Relaxed structures: In0.375Al0.375Ga0.25As0.0625P0.8125Sb0.125/InP on InP(001)

Each layer is strained to the substrate's lattice, and an alloy is one quasirandom cell.

Bulk In0.375Al0.375Ga0.25As0.0625P0.8125Sb0.125, strained in its (001) plane (6 Al, 1 As, 4 Ga, 6 In, 13 P and 2 Sb atoms), relaxed in r2SCAN+rVV10:
32
Lattice="8.3226 0 0 0 8.3226 0 0 0 11.0258" pbc="T T T"
Al 4.129 4.196 0.668
In 4.126 8.281 0.69
Al 0.021 4.203 0.929
In 0.028 8.265 0.933
P 6.186 4.271 2.005
P 2.133 4.187 2.109
P 6.178 8.211 2.239
P 2.144 8.311 2.345
In 6.185 2.146 3.455
Al 2.144 2.15 3.458
Al 2.105 6.183 3.483
Al 6.212 6.171 3.476
P 0.012 6.133 4.732
P 4.147 6.122 4.727
P 4.061 2.198 4.841
As 0.096 2.178 4.85
Ga 4.132 4.199 6.128
In 4.129 8.288 6.108
Ga 0.035 4.238 6.206
In 0.038 8.241 6.24
P 6.193 4.263 7.394
P 2.141 4.194 7.502
P 6.185 8.213 7.586
P 2.15 0.001 7.7
In 6.109 2.133 8.841
Al 2.243 6.205 8.846
Ga 6.09 6.18 8.84
Ga 2.214 2.152 8.869
Sb 0.004 6.139 10.23
P 4.152 6.13 10.257
Sb 0.08 2.163 10.363
P 4.069 2.184 10.364

A superlattice of the two layers (11 Al, 2 As, 4 Ga, 33 In, 44 P and 2 Sb atoms), relaxed in r2SCAN:
96
Lattice="8.3226 0 0 0 8.3226 0 0 0 34.2035" pbc="T T T"
Al 0.02 4.179 0.731
Al 4.15 4.187 0.737
In 0.025 8.303 0.791
In 4.146 8.293 0.786
P 2.079 4.166 2.046
P 6.253 4.273 1.966
P 6.248 8.213 2.226
P 2.084 0 2.305
Al 2.114 2.153 3.429
In 6.227 2.157 3.429
Al 2.075 6.173 3.428
Al 6.256 6.166 3.446
P 0.024 6.132 4.735
P 4.148 6.123 4.656
P 4.067 2.198 4.779
As 0.105 2.179 4.864
Ga 4.131 4.201 6.08
In 4.128 8.287 6.068
Ga 0.038 4.241 6.202
In 0.041 8.239 6.241
P 6.186 4.264 7.37
P 2.152 4.197 7.481
P 6.177 8.214 7.573
P 2.161 0.002 7.688
In 6.111 2.141 8.834
Al 2.247 6.2 8.835
Ga 6.086 6.174 8.827
Ga 2.218 2.161 8.86
Sb 0.005 6.121 10.224
P 4.151 6.12 10.248
Sb 0.084 2.179 10.366
P 4.069 2.197 10.36
Al 4.127 4.2 11.709
In 4.122 8.279 11.684
In 0.03 8.26 11.938
Al 0.022 4.207 11.988
P 6.173 4.274 13.069
P 2.145 4.195 13.182
P 6.169 8.212 13.221
P 2.152 8.303 13.337
Al 2.157 2.113 14.488
In 6.156 2.115 14.484
Al 2.118 6.218 14.546
Al 6.194 6.211 14.509
P 8.311 6.22 15.739
As 0.094 2.1 15.825
P 4.163 6.218 15.823
P 4.048 2.1 15.91
In 0.009 4.226 17.349
In 0.008 8.26 17.306
In 4.138 8.296 17.326
In 4.137 4.185 17.369
P 2.068 4.187 18.85
P 6.241 4.169 18.812
P 2.068 8.293 18.82
P 6.24 8.312 18.782
In 2.068 2.072 20.28
In 6.246 2.073 20.273
In 2.079 6.248 20.336
In 6.235 6.248 20.293
P 4.16 2.078 21.754
P 8.316 2.077 21.768
P 4.168 6.244 21.789
P 8.307 6.243 21.786
In 4.162 0.008 23.252
In 8.317 0.003 23.256
In 4.162 4.152 23.252
In 8.317 4.157 23.256
P 2.08 0.001 24.726
P 6.239 0.002 24.731
P 2.079 4.159 24.734
P 6.239 4.158 24.74
In 2.08 2.074 26.211
In 6.241 2.074 26.213
In 2.081 6.247 26.211
In 6.241 6.247 26.213
P 4.162 2.067 27.689
P 8.321 2.066 27.688
P 0 6.254 27.694
P 4.161 6.254 27.695
In 4.166 4.156 29.146
In 8.32 4.156 29.144
In 4.165 0.003 29.195
In 8.321 0.004 29.195
P 2.082 4.145 30.605
P 6.244 4.155 30.62
P 2.083 0.013 30.68
P 6.243 0.004 30.693
In 2.083 2.114 32.146
In 6.245 2.113 32.146
In 2.08 6.208 32.088
In 6.248 6.209 32.128
P 0.002 2.171 33.636
P 4.165 2.173 33.643
P 0.024 6.148 33.59
P 4.143 6.144 33.583
